Relaxed point defects in Ge2MgLi4TeSe6 (Cc)

Each is one defect in a periodic cell, named by the atoms that it adds and removes. Nearby atoms may have rearranged, and its site needn't be the most stable one. Unless it was free, the lattice is the bulk crystal's, which may come from another functional.

Li in place of one Te atom (Ge8Li17Mg4Se24Te3, charge +2, atomic moments summing to 0.7 μB), relaxed in r2SCAN:
56
Lattice="-9.0818 3.5973 -0.0232 0.6221 0 -10.7072 -9.0818 -10.7918 -0.0232" pbc="T T T"
Se -5.272 -6.157 -10.371
Ge -13.129 -4.437 -10.256
Se -5.182 1.095 -10.159
Ge -4.571 -1.153 -10.113
Se -10.173 -8.299 -9.752
Se -10.385 -1.187 -9.783
Li -9.736 -5.819 -9.414
Li -9.837 1.301 -9.264
Te -6.599 -2.457 -9.02
Se -11.878 -4.887 -8.404
Se -2.952 -1.358 -8.374
Li -6.031 -5.153 -8.146
Mg -11.246 -9.751 -7.904
Mg -11.209 -2.466 -7.685
Li -5.473 0.474 -7.612
Se -8.051 1.297 -7.374
Se -8.246 -5.989 -7.349
Li -15.633 -7.483 -7.049
Se -13.18 -8.383 -6.652
Se -4.125 -4.816 -6.601
Li -7.62 -1.099 -6.632
Se -9.324 -9.853 -6.11
Li -12.612 -5.925 -6.121
Li -3.627 -2.349 -6.124
Li -7.685 -7.959 -5.973
Se -9.445 -2.556 -5.828
Ge -8.859 -4.801 -5.453
Ge -8.88 2.305 -5.421
Se -5.5 -0.947 -5.213
Se -14.505 -4.648 -5.077
Ge -4.847 -5.997 -4.69
Ge -4.796 1.225 -4.599
Se -10.698 -5.941 -4.5
Se -10.742 1.199 -4.536
Li -10.226 -8.457 -4.061
Li -10.201 -1.2 -3.791
Te -6.899 -4.695 -3.689
Te -6.914 2.547 -3.66
Li -6.439 -1.914 -3.033
Li -15.402 -5.589 -2.909
Se -12.373 -2.167 -2.941
Se -12.111 -9.465 -2.664
Mg -11.511 -4.534 -2.517
Mg -2.487 -1.205 -2.354
Se -8.514 -8.296 -2.184
Se -8.508 -0.968 -1.935
Li -7.805 -6.068 -1.392
Se -13.471 -5.906 -1.274
Se -4.583 -2.349 -1.336
Li -7.623 1.256 -1.2
Ge -10.084 -9.47 -0.956
Se -9.658 -4.47 -0.713
Li -13.007 -1.123 -0.691
Se -9.696 2.629 -0.634
Li -12.956 -8.362 -0.456
Ge -9.147 -2.238 -0.11

Li in place of one Ge atom (Ge7Li17Mg4Se24Te4, charge -3), relaxed in r2SCAN:
56
Lattice="-9.0818 3.5973 -0.0232 0.6221 0 -10.7072 -9.0818 -10.7918 -0.0232" pbc="T T T"
Se -5.271 -6.158 -10.368
Se -5.19 1.081 -10.318
Ge -13.643 -4.734 -10.033
Ge -4.546 -1.153 -9.99
Se -10.367 -8.408 -9.8
Se -10.291 -1.25 -9.71
Li -9.84 -5.88 -9.272
Li -9.862 1.214 -9.23
Te -6.548 -2.557 -9.007
Te -15.705 -6.007 -8.936
Se -11.987 -4.971 -8.356
Se -2.864 -1.29 -8.322
Li -6.027 2.096 -8.162
Li -5.972 -5.363 -8.053
Mg -11.227 -9.733 -7.727
Mg -11.303 -2.536 -7.666
Se -8.323 -5.979 -7.257
Se -8.186 1.176 -7.266
Se -4.021 -4.698 -6.818
Se -13.183 -8.492 -6.579
Li -7.457 -1.183 -6.602
Li -7.401 -8.195 -6.445
Li -3.537 -2.445 -6.119
Li -12.663 -5.98 -6.045
Se -9.388 -9.791 -5.9
Se -9.43 -2.568 -5.858
Ge -8.853 2.355 -5.37
Ge -8.807 -4.79 -5.266
Se -14.542 -4.881 -5.123
Se -5.451 -1.125 -5.009
Li -13.734 -2.558 -4.908
Ge -4.867 1.097 -4.659
Se -10.689 1.237 -4.401
Se -10.737 -5.884 -4.346
Li -10.227 -8.344 -3.874
Li -10.279 -1.306 -3.766
Te -6.792 -4.807 -3.722
Te -6.902 2.392 -3.592
Li -15.375 -5.597 -3.012
Li -6.384 -2.244 -2.874
Se -3.247 1.339 -2.922
Se -12.395 -2.048 -2.83
Mg -11.738 -4.384 -2.438
Mg -2.516 -1.057 -2.328
Se -8.494 -8.388 -1.978
Se -8.44 -1.149 -1.951
Li -7.755 -5.992 -1.432
Se -13.564 -5.932 -1.24
Se -4.438 -2.362 -1.174
Li -7.738 1.085 -1.214
Li -12.994 -8.384 -0.708
Se -9.752 -4.574 -0.632
Li -12.92 -1.296 -0.594
Se -9.69 2.604 -0.567
Ge -9.125 -9.529 -0.063
Ge -9.142 -2.362 -0.094

Li in place of one Ge atom (Ge7Li17Mg4Se24Te4, charge -2, atomic moments summing to 0.6 μB), relaxed in r2SCAN:
56
Lattice="-9.0818 3.5973 -0.0232 0.6221 0 -10.7072 -9.0818 -10.7918 -0.0232" pbc="T T T"
Se -5.272 -6.152 -10.334
Se -5.241 1.054 -10.338
Ge -13.662 -4.729 -10.032
Ge -4.54 -1.155 -9.994
Se -10.394 -8.416 -9.816
Se -10.201 -1.274 -9.74
Li -9.95 -5.897 -9.31
Li -9.893 1.22 -9.211
Te -15.702 -6.082 -8.998
Te -6.502 -2.588 -8.996
Se -12.058 -4.974 -8.294
Se -2.868 -1.22 -8.323
Li -6.035 2.022 -8.158
Li -5.931 -5.394 -7.983
Mg -11.296 -9.655 -7.712
Mg -11.184 -2.551 -7.704
Se -8.368 -5.971 -7.368
Se -8.22 1.182 -7.258
Se -3.889 -4.654 -6.916
Li -7.548 -8.238 -6.648
Li -7.466 -1.178 -6.636
Se -13.246 -8.378 -6.528
Li -3.483 -2.405 -6.13
Li -12.884 -5.765 -5.951
Se -9.455 -9.782 -5.884
Se -9.381 -2.626 -5.802
Ge -8.885 2.366 -5.371
Ge -8.87 -4.9 -5.341
Se -5.447 -1.099 -5.062
Se -14.858 -4.403 -5.014
Li -13.336 -2.416 -4.967
Ge -4.894 1.119 -4.643
Se -10.835 -5.873 -4.362
Se -10.679 1.221 -4.366
Li -10.269 -8.335 -3.856
Te -6.794 -5.135 -3.813
Li -10.229 -1.304 -3.718
Te -6.904 2.47 -3.61
Li -15.364 -5.56 -2.92
Li -6.235 -2.342 -2.931
Se -3.281 1.341 -2.906
Se -12.348 -2.054 -2.768
Mg -11.623 -4.369 -2.337
Mg -2.518 -1.047 -2.319
Se -8.514 -8.43 -1.969
Se -8.317 -1.278 -2.005
Li -7.739 -6.096 -1.363
Li -7.76 1.041 -1.286
Se -13.502 -5.909 -1.223
Se -4.397 -2.393 -1.154
Li -13.047 -8.398 -0.695
Se -9.675 -4.615 -0.607
Se -9.708 2.569 -0.557
Li -12.901 -1.288 -0.533
Ge -9.174 -9.568 -0.066
Ge -9.046 -2.395 -0.099

Mg in place of one Se atom (Ge8Li16Mg5Se23Te4, charge +2), loosely relaxed in r2SCAN:
56
Lattice="-9.0818 3.5973 -0.0232 0.6221 0 -10.7072 -9.0818 -10.7918 -0.0232" pbc="T T T"
Ge -8.542 -9.456 -10.687
Se -5.195 -6.055 -10.415
Se -5.071 1.163 -10.389
Li -10.541 -5.807 -10.106
Ge -13.586 -4.617 -10.006
Ge -4.542 -1.083 -10.029
Se -10.428 -1.171 -9.812
Se -10.134 -8.214 -9.389
Li -9.926 1.284 -9.168
Te -15.632 -5.946 -8.962
Te -6.652 -2.243 -8.983
Li -5.804 -4.791 -8.408
Se -11.99 -4.92 -8.304
Se -2.964 -1.298 -8.264
Li -5.934 1.772 -8.196
Mg -11.197 -2.544 -7.748
Mg -2.296 1.072 -7.62
Se -8.21 1.341 -7.211
Mg -7.916 -7.801 -6.874
Se -4.096 -4.794 -6.635
Se -13.309 -8.353 -6.477
Li -7.512 -1.036 -6.539
Li -15.569 -7.063 -6.208
Se -9.28 -2.838 -6.106
Li -12.668 -5.819 -6.009
Li -3.651 -2.313 -6.021
Se -9.44 -9.684 -5.821
Ge -8.753 -5.188 -5.704
Ge -8.929 2.394 -5.277
Se -14.822 -4.52 -5.248
Se -5.539 -0.996 -4.962
Ge -4.926 -5.906 -4.727
Se -10.698 -5.957 -4.459
Ge -4.906 1.178 -4.524
Se -10.751 1.286 -4.371
Li -10.126 -1.371 -4.063
Li -10.263 -8.335 -3.781
Te -6.963 -4.67 -3.743
Te -6.92 2.612 -3.537
Se -12.344 -2.199 -3.083
Se -12.337 -9.374 -2.883
Li -15.391 -5.407 -2.848
Li -6.421 -1.962 -2.81
Mg -11.459 -4.512 -2.488
Mg -2.546 -0.977 -2.268
Se -8.572 -0.972 -1.994
Se -8.568 -8.283 -1.876
Li -7.695 -6.002 -1.358
Se -13.413 -5.838 -1.186
Se -4.49 -2.317 -1.208
Li -7.778 1.234 -1.127
Li -12.972 -1.192 -0.801
Se -9.578 -4.441 -0.703
Li -12.857 -8.312 -0.596
Se -9.771 2.724 -0.453
Ge -9.18 -2.183 -0.123

Mg in place of one Se atom (Ge8Li16Mg5Se23Te4, charge +4), loosely relaxed in r2SCAN:
56
Lattice="-9.0818 3.5973 -0.0232 0.6221 0 -10.7072 -9.0818 -10.7918 -0.0232" pbc="T T T"
Se -5.387 -6.212 -10.42
Se -5.133 1.14 -10.398
Se -10.545 -1.783 -10.11
Ge -4.5 -1.061 -10.076
Ge -13.767 -4.88 -10.019
Se -10.263 -8.4 -9.835
Li -7.83 -7.141 -9.791
Li -10.303 -5.836 -9.502
Li -9.952 1.031 -9.507
Te -15.776 -6.181 -9.05
Te -6.547 -2.392 -8.973
Se -2.846 -1.416 -8.447
Li -6.086 -5.09 -8.238
Se -12.243 -5.03 -8.225
Li -5.981 1.833 -8.168
Mg -11.372 -2.68 -7.838
Mg -2.153 0.958 -7.785
Se -8.287 1.151 -7.503
Se -8.503 -6.042 -7.37
Se -13.12 -8.438 -6.686
Se -4.114 -4.845 -6.705
Li -7.452 -8.283 -6.611
Li -7.439 -0.97 -6.612
Li -3.495 -2.356 -6.179
Se -9.343 -9.828 -6.057
Li -13.19 -6.033 -6.101
Se -9.549 -2.505 -5.967
Ge -8.372 -4.411 -5.822
Ge -8.848 2.305 -5.57
Se -5.395 -1.06 -5.163
Se -14.752 -4.503 -4.906
Ge -4.765 -5.984 -4.756
Ge -4.815 1.161 -4.789
Se -10.679 1.244 -4.539
Li -10.154 -8.826 -3.948
Te -6.724 -4.359 -3.873
Li -10.152 -1.109 -3.826
Te -6.898 2.377 -3.778
Se -12.355 -9.369 -3.028
Se -12.373 -1.948 -3
Li -6.243 -1.379 -2.863
Li -15.253 -5.858 -2.842
Mg -2.593 -1.003 -2.545
Se -8.42 -8.516 -2.088
Se -8.521 -1.147 -1.946
Mg -7.579 -6.141 -1.803
Mg -11.772 -3.765 -1.344
Se -4.536 -2.258 -1.313
Li -7.702 1.147 -1.268
Se -13.336 -5.797 -1.181
Li -12.927 -8.381 -0.756
Se -9.764 2.538 -0.78
Se -9.466 -4.773 -0.685
Li -4.179 -4.605 -0.732
Ge -9.21 -9.694 -0.187
Ge -8.964 -2.462 -0.114

Mg in place of one Se atom (Ge8Li16Mg5Se23Te4, charge -2), relaxed in r2SCAN:
56
Lattice="-9.0818 3.5973 -0.0232 0.6221 0 -10.7072 -9.0818 -10.7918 -0.0232" pbc="T T T"
Se -5.498 -5.904 -10.696
Ge -8.558 -2.27 -10.727
Li -10.757 -5.833 -10.276
Se -5.06 1.176 -10.217
Se -10.317 -8.369 -9.862
Ge -4.553 -1.078 -9.914
Ge -13.534 -4.323 -9.833
Se -10.491 -1.331 -9.721
Te -15.602 -6.007 -9.103
Li -9.864 1.165 -9.086
Te -6.684 -2.228 -8.838
Li -5.746 -4.836 -8.536
Se -2.914 -1.336 -8.215
Li -6.157 2.083 -8.086
Se -11.25 -5.27 -7.958
Mg -11.385 -9.669 -7.759
Mg -9.45 -6.96 -7.645
Mg -11.023 -2.768 -7.573
Se -8.341 1.412 -7.124
Se -4.053 -5.042 -6.678
Se -13.291 -8.413 -6.512
Li -16.121 -5.693 -6.431
Li -7.543 -0.806 -6.416
Se -9.432 -9.009 -6.252
Li -3.599 -2.516 -5.978
Li -12.372 -6.065 -5.849
Se -9.198 -2.635 -5.832
Ge -8.696 -5.021 -5.691
Ge -9.127 2.592 -5.114
Se -5.483 -1.077 -5.006
Se -14.35 -4.727 -4.934
Ge -13.879 -2.452 -4.669
Ge -4.805 1.114 -4.546
Se -10.878 0.984 -4.284
Se -10.465 -5.899 -4.22
Li -10.146 -8.361 -3.966
Li -10.074 -1.322 -3.822
Te -6.829 -4.764 -3.716
Te -6.736 2.445 -3.496
Se -12.28 -2.131 -2.953
Se -3.029 1.241 -2.968
Li -6.375 -2.058 -2.847
Li -15.207 -5.714 -2.748
Mg -11.581 -4.493 -2.448
Mg -2.478 -1.172 -2.305
Se -8.462 -8.611 -2.055
Se -8.469 -1.027 -1.84
Li -7.94 -6.188 -1.608
Se -13.342 -5.775 -1.104
Se -4.518 -2.278 -1.123
Li -7.621 1.234 -1.146
Li -13.023 -8.342 -0.916
Li -4.038 -4.776 -0.705
Se -9.611 -4.474 -0.699
Se -9.724 2.512 -0.468
Ge -9.092 -9.635 -0.07

Mg in place of one Se atom (Ge8Li16Mg5Se23Te4, charge -3, atomic moments summing to 0.6 μB), loosely relaxed in r2SCAN:
56
Lattice="-9.0818 3.5973 -0.0232 0.6221 0 -10.7072 -9.0818 -10.7918 -0.0232" pbc="T T T"
Ge -8.606 -2.255 -10.677
Li -10.785 -5.838 -10.287
Se -5.054 1.166 -10.213
Se -10.304 -8.354 -9.866
Ge -13.528 -4.306 -9.877
Ge -4.516 -1.083 -9.827
Se -10.688 -1.27 -9.683
Te -15.586 -5.993 -9.118
Li -9.869 1.116 -9.069
Li -5.568 -4.822 -8.657
Te -6.518 -2.279 -8.714
Se -2.799 -1.244 -8.181
Li -6.144 2.079 -8.103
Se -11.259 -5.291 -7.953
Mg -11.348 -9.593 -7.736
Mg -9.417 -6.899 -7.623
Mg -11.043 -2.769 -7.617
Se -8.307 1.372 -7.11
Se -4.049 -5.062 -6.671
Se -13.299 -8.398 -6.489
Li -16.112 -5.835 -6.407
Li -7.478 -0.861 -6.44
Se -9.395 -8.941 -6.24
Li -3.615 -2.498 -6.042
Se -9.219 -2.621 -5.851
Li -12.388 -6.041 -5.848
Ge -8.688 -4.992 -5.703
Ge -9.138 2.568 -5.131
Se -14.387 -4.739 -4.955
Se -5.453 -1.062 -4.956
Ge -4.829 -6.057 -4.652
Ge -4.815 1.137 -4.513
Se -10.904 1.001 -4.305
Se -10.478 -5.875 -4.243
Li -10.146 -8.333 -3.961
Li -10.086 -1.306 -3.831
Te -6.858 -4.733 -3.71
Te -6.761 2.462 -3.492
Se -12.294 -2.167 -2.961
Se -3.018 1.26 -2.95
Li -15.211 -5.699 -2.769
Li -6.382 -2.018 -2.795
Mg -11.552 -4.519 -2.407
Mg -2.485 -1.172 -2.3
Se -8.469 -8.644 -2.061
Se -8.498 -1.032 -1.897
Li -8.034 -6.202 -1.662
Li -7.621 1.172 -1.164
Se -13.375 -5.805 -1.129
Se -4.508 -2.243 -1.092
Li -13.014 -8.347 -0.885
Li -4.071 -4.765 -0.719
Se -9.652 -4.545 -0.698
Se -9.72 2.494 -0.466
Ge -9.1 -9.651 -0.062
Se -6.154 -5.966 -0.089

Mg in place of one Te atom (Ge8Li16Mg5Se24Te3, charge +2), relaxed in r2SCAN:
56
Lattice="-9.0818 3.5973 -0.0232 0.6221 0 -10.7072 -9.0818 -10.7918 -0.0232" pbc="T T T"
Se -5.23 1.299 -10.464
Ge -8.186 -9.821 -10.425
Se -5.331 -6.21 -10.363
Ge -13.14 -4.463 -10.237
Ge -4.647 -0.99 -10.123
Se -10.143 -8.473 -9.758
Se -10.49 -1.307 -9.796
Li -9.796 -6.01 -9.319
Li -10.097 1.192 -9.23
Te -6.63 -2.327 -9.034
Mg -6.635 2.777 -8.765
Se -11.945 -4.967 -8.358
Se -3.117 -1.155 -8.3
Li -5.941 -5.032 -8.159
Mg -11.253 -9.577 -7.789
Mg -11.246 -2.555 -7.655
Li -5.298 0.152 -7.494
Se -8.171 -5.809 -7.365
Se -8.215 1.305 -7.361
Se -13.458 -8.338 -6.804
Se -4.069 -4.751 -6.557
Li -7.687 -1.075 -6.552
Li -7.495 -8.04 -6.516
Se -9.368 -9.654 -6.006
Li -12.663 -5.961 -6.009
Li -3.602 -2.287 -6.007
Se -9.503 -2.547 -5.779
Ge -8.832 -4.775 -5.405
Ge -8.854 2.525 -5.419
Se -14.545 -4.575 -5.11
Se -5.564 -0.898 -5.132
Ge -4.851 -5.963 -4.676
Ge -4.955 1.328 -4.683
Se -10.628 -5.979 -4.439
Se -1.601 -2.189 -4.427
Li -10.025 -8.433 -3.808
Li -10.306 -1.089 -3.81
Te -6.896 -4.693 -3.621
Te -6.922 2.654 -3.629
Se -12.332 -9.244 -3.089
Li -6.402 -1.965 -2.95
Li -15.326 -5.428 -2.883
Se -12.394 -2.166 -2.903
Mg -11.456 -4.524 -2.472
Mg -2.416 -0.818 -2.332
Se -8.556 -1.154 -1.991
Se -8.446 -8.709 -1.824
Li -7.873 -6.318 -1.43
Se -13.424 -5.915 -1.261
Se -4.494 -2.13 -1.3
Li -7.898 1.153 -1.345
Li -12.717 -8.406 -0.658
Li -4.038 -4.654 -0.692
Se -9.658 -4.588 -0.608
Se -9.809 2.478 -0.462
Ge -9.226 -2.323 -0.114

Mg in place of one Te atom (Ge8Li16Mg5Se24Te3, charge +4), loosely relaxed in r2SCAN:
56
Lattice="-9.0818 3.5973 -0.0232 0.6221 0 -10.7072 -9.0818 -10.7918 -0.0232" pbc="T T T"
Se -5.14 1.221 -10.399
Se -5.339 -6.143 -10.327
Ge -13.157 -4.395 -10.221
Ge -4.622 -1.105 -10.094
Se -10.274 -8.242 -9.736
Se -10.499 -1.198 -9.731
Li -9.749 -5.687 -9.36
Li -9.946 1.22 -9.27
Te -6.643 -2.334 -8.986
Se -11.957 -4.945 -8.363
Se -2.992 -1.334 -8.333
Mg -6.12 2.164 -8.275
Li -6.075 -5.079 -8.122
Mg -11.142 -9.792 -7.84
Mg -11.277 -2.518 -7.635
Se -8.27 -5.979 -7.354
Se -8.2 1.169 -7.323
Li -4.922 -0.303 -7.216
Se -13.242 -8.558 -6.668
Se -4.151 -4.786 -6.599
Li -7.426 -8.062 -6.36
Li -7.579 -1.151 -6.441
Se -9.272 -9.748 -6.105
Li -12.685 -5.939 -6.067
Li -3.487 -2.476 -5.95
Se -9.463 -2.584 -5.842
Ge -8.886 -4.824 -5.439
Ge -8.81 2.448 -5.421
Se -14.487 -4.58 -5.024
Se -5.471 -1.043 -4.941
Ge -4.85 -5.936 -4.665
Ge -4.915 1.194 -4.551
Se -10.733 -5.917 -4.458
Se -10.594 1.297 -4.444
Li -10.263 -8.385 -4.161
Li -10.191 -1.207 -3.826
Te -6.939 -4.692 -3.677
Te -6.861 2.667 -3.665
Se -12.289 -9.331 -2.982
Li -15.409 -5.374 -2.88
Se -12.381 -2.032 -2.93
Li -6.565 -2.01 -2.818
Mg -11.553 -4.418 -2.528
Mg -2.57 -1 -2.449
Se -8.636 -8.241 -2.132
Se -8.602 -0.906 -1.891
Li -7.839 -5.964 -1.358
Se -13.517 -5.814 -1.281
Se -4.545 -2.241 -1.287
Li -7.697 1.308 -1.349
Li -12.895 -8.242 -0.707
Li -4 -4.693 -0.653
Se -9.702 -4.405 -0.688
Se -9.748 2.697 -0.584
Ge -9.667 -9.418 -0.53
Ge -9.256 -2.175 -0.077

Mg in place of one Te atom (Ge8Li16Mg5Se24Te3, charge -2), loosely relaxed in r2SCAN:
56
Lattice="-9.0818 3.5973 -0.0232 0.6221 0 -10.7072 -9.0818 -10.7918 -0.0232" pbc="T T T"
Ge -8.452 -2.314 -10.718
Ge -8.452 -9.653 -10.594
Ge -4.505 -1.005 -10.525
Se -5.136 -6.298 -10.185
Se -5.46 1.698 -10.158
Se -10.411 -8.406 -9.85
Ge -13.803 -5.045 -9.737
Se -10.321 -1.206 -9.728
Li -9.847 -5.99 -9.255
Li -9.995 1.386 -9.324
Mg -15.587 -7.139 -9.083
Te -6.5 -2.352 -9.016
Se -3.055 -1.198 -8.356
Li -5.997 -5.064 -8.209
Se -11.86 -4.988 -8.236
Li -5.372 0.51 -7.897
Mg -11.269 -9.664 -7.828
Mg -11.292 -2.604 -7.747
Se -7.951 1.755 -7.571
Se -8.152 -5.992 -7.282
Li -7.746 -0.899 -6.894
Se -13.249 -8.337 -6.63
Se -4.089 -4.805 -6.532
Li -3.631 -2.253 -6.15
Li -7.639 -8.019 -5.999
Li -12.546 -5.901 -6.043
Se -9.516 -9.637 -5.872
Se -9.414 -2.579 -5.89
Ge -8.802 2.537 -5.513
Ge -8.815 -4.82 -5.39
Se -5.677 -0.867 -5.295
Se -14.505 -4.64 -4.996
Se -10.596 1.221 -4.685
Ge -4.937 1.278 -4.696
Ge -13.869 -2.415 -4.641
Se -10.635 -5.952 -4.357
Li -10.083 -1.199 -3.817
Li -10.281 -8.458 -3.669
Te -6.861 -4.706 -3.605
Te -6.94 2.609 -3.637
Se -12.201 -2.295 -2.97
Li -6.252 -2.01 -3.023
Se -3.392 1.233 -2.911
Li -15.358 -5.469 -2.726
Mg -2.557 -1.22 -2.54
Mg -11.544 -4.666 -2.261
Se -8.534 -8.403 -1.879
Se -8.392 -1.122 -1.916
Se -4.341 -2.74 -1.608
Se -13.482 -5.897 -1.166
Li -7.653 -6.179 -1.122
Li -7.866 1.25 -1.136
Li -13.098 -8.317 -0.667
Li -12.985 -1.421 -0.669
Se -0.838 -0.998 -0.705
Se -9.598 -4.56 -0.546

Mg in place of one Te atom (Ge8Li16Mg5Se24Te3, charge +3, atomic moments summing to 0.6 μB), loosely relaxed in r2SCAN:
56
Lattice="-9.0818 3.5973 -0.0232 0.6221 0 -10.7072 -9.0818 -10.7918 -0.0232" pbc="T T T"
Se -5.222 1.231 -10.453
Se -5.373 -6.174 -10.356
Ge -13.159 -4.407 -10.244
Ge -4.637 -1.063 -10.1
Se -10.36 -8.289 -9.813
Se -10.491 -1.263 -9.79
Li -9.787 -5.861 -9.326
Li -10.024 1.192 -9.268
Te -6.638 -2.347 -8.998
Se -11.962 -4.928 -8.374
Mg -6.27 2.242 -8.377
Se -3.039 -1.264 -8.311
Li -5.96 -5.043 -8.139
Mg -11.19 -9.685 -7.871
Mg -11.236 -2.526 -7.654
Se -8.182 -5.867 -7.376
Li -4.998 -0.209 -7.261
Se -8.272 1.188 -7.299
Se -13.37 -8.499 -6.73
Se -4.07 -4.752 -6.572
Li -7.618 -1.129 -6.472
Li -7.45 -8.022 -6.42
Se -9.306 -9.703 -6.124
Li -12.664 -5.955 -6.071
Li -3.528 -2.377 -5.931
Se -9.479 -2.555 -5.804
Ge -8.838 -4.787 -5.437
Ge -8.857 2.499 -5.404
Se -14.492 -4.58 -5.085
Se -5.532 -0.995 -4.989
Ge -4.822 -5.955 -4.681
Ge -4.962 1.243 -4.582
Se -10.671 -5.935 -4.485
Se -10.654 1.398 -4.385
Li -10.192 -8.401 -4.082
Li -10.251 -1.121 -3.817
Te -6.89 -4.69 -3.667
Te -6.909 2.68 -3.638
Se -12.324 -9.257 -3.044
Li -15.402 -5.334 -2.897
Se -12.375 -2.108 -2.912
Li -6.449 -2.031 -2.843
Mg -11.482 -4.484 -2.506
Mg -2.462 -0.843 -2.317
Se -8.619 -8.441 -2.08
Se -8.548 -1.058 -1.953
Li -7.854 -6.146 -1.464
Se -13.501 -5.829 -1.3
Se -4.477 -2.187 -1.273
Li -7.876 1.24 -1.34
Li -12.894 -8.296 -0.743
Li -4.049 -4.694 -0.675
Se -9.668 -4.52 -0.642
Se -9.77 2.629 -0.456
Ge -9.16 -9.492 -0.071
Ge -9.235 -2.265 -0.112

Mg in place of one Ge atom (Ge7Li16Mg5Se24Te4, charge -1, atomic moments summing to 0.6 μB), relaxed in r2SCAN:
56
Lattice="-9.0818 3.5973 -0.0232 0.6221 0 -10.7072 -9.0818 -10.7918 -0.0232" pbc="T T T"
Se -5.231 -6.144 -10.363
Se -5.216 1.059 -10.355
Ge -13.659 -4.736 -10.024
Ge -4.53 -1.146 -10.01
Se -10.387 -8.438 -9.813
Se -10.21 -1.253 -9.774
Li -9.988 -5.933 -9.264
Li -9.867 1.239 -9.239
Te -15.691 -6.086 -9.006
Te -6.512 -2.538 -8.981
Se -12.079 -4.954 -8.261
Se -2.863 -1.26 -8.337
Li -6.038 2 -8.178
Li -5.972 -5.28 -8.097
Mg -11.178 -2.547 -7.758
Mg -11.287 -9.691 -7.718
Se -8.34 -5.966 -7.364
Se -8.226 1.18 -7.275
Se -3.923 -4.666 -6.885
Li -7.546 -8.253 -6.679
Se -13.25 -8.413 -6.553
Li -7.456 -1.146 -6.631
Li -3.472 -2.361 -6.122
Li -12.914 -5.861 -5.978
Se -9.441 -9.782 -5.894
Se -9.399 -2.607 -5.838
Ge -8.943 -4.879 -5.394
Ge -8.872 2.369 -5.389
Se -5.448 -1.107 -5.065
Se -14.888 -4.434 -4.968
Mg -13.487 -2.343 -4.859
Ge -4.886 1.113 -4.65
Se -10.862 -5.879 -4.395
Se -10.671 1.231 -4.373
Li -10.253 -8.351 -3.871
Te -6.968 -5.086 -3.715
Li -10.126 -1.256 -3.737
Te -6.903 2.454 -3.617
Li -15.368 -5.623 -2.863
Li -6.199 -2.28 -2.918
Se -3.272 1.357 -2.922
Se -12.21 -2.084 -2.758
Mg -11.568 -4.442 -2.305
Mg -2.499 -1.023 -2.326
Se -8.512 -8.435 -1.969
Se -8.297 -1.3 -1.989
Li -7.788 -6.144 -1.261
Li -7.747 1.034 -1.285
Se -13.479 -5.912 -1.207
Se -4.382 -2.382 -1.168
Li -13.026 -8.407 -0.703
Li -12.91 -1.254 -0.563
Se -9.689 2.567 -0.571
Se -9.679 -4.63 -0.536
Ge -9.167 -9.577 -0.067
Ge -9.045 -2.401 -0.087

Ge in place of one Se atom (Ge9Li16Mg4Se23Te4, charge -2), loosely relaxed in r2SCAN:
56
Lattice="-9.0818 3.5973 -0.0232 0.6221 0 -10.7072 -9.0818 -10.7918 -0.0232" pbc="T T T"
Ge -8.492 -2.321 -10.666
Se -5.345 -6.078 -10.551
Se -5.156 1.121 -10.261
Li -10.611 -6.057 -10.23
Se -10.443 -8.57 -10.09
Ge -4.515 -1.081 -9.89
Ge -13.502 -4.533 -9.708
Se -10.441 -1.386 -9.688
Te -15.648 -6.173 -9.206
Li -9.889 1.168 -9.162
Te -6.59 -2.379 -8.828
Li -6.179 -5.213 -8.411
Se -2.851 -1.236 -8.203
Li -6.179 2.019 -8.12
Se -11.044 -5.381 -7.902
Mg -11.231 -9.493 -7.795
Mg -11.098 -2.82 -7.574
Ge -8.785 -6.244 -7.398
Se -8.335 1.243 -7.2
Li -7.002 -8.6 -6.793
Se -4.161 -5.063 -6.711
Se -13.299 -8.452 -6.582
Li -7.517 -0.959 -6.469
Se -9.362 -8.399 -6.347
Li -3.552 -2.503 -6.026
Li -12.401 -6.114 -5.862
Se -9.325 -2.601 -5.737
Ge -9.077 2.675 -5.372
Ge -8.931 -4.928 -5.29
Se -14.406 -4.722 -4.994
Se -5.479 -1.131 -5.011
Ge -4.842 -6.059 -4.666
Ge -4.866 1.1 -4.63
Se -10.759 1.126 -4.365
Se -10.722 -5.833 -4.002
Li -10.162 -8.289 -3.948
Li -10.136 -1.203 -3.793
Te -6.868 -4.796 -3.585
Te -6.838 2.405 -3.601
Se -12.347 -2.048 -2.951
Se -3.107 1.272 -3.038
Li -15.179 -5.781 -2.785
Li -6.349 -2.053 -2.815
Mg -2.5 -1.131 -2.36
Mg -11.615 -4.349 -2.201
Se -8.43 -8.642 -2.112
Se -8.482 -1.117 -1.838
Li -7.834 -6.308 -1.411
Li -7.642 1.152 -1.246
Se -4.482 -2.297 -1.104
Li -13.091 -8.423 -0.958
Se -13.344 -5.812 -1.043
Li -4.019 -4.783 -0.622
Se -9.557 -4.524 -0.635
Se -9.715 2.422 -0.583
Ge -9.157 -9.711 -0.17
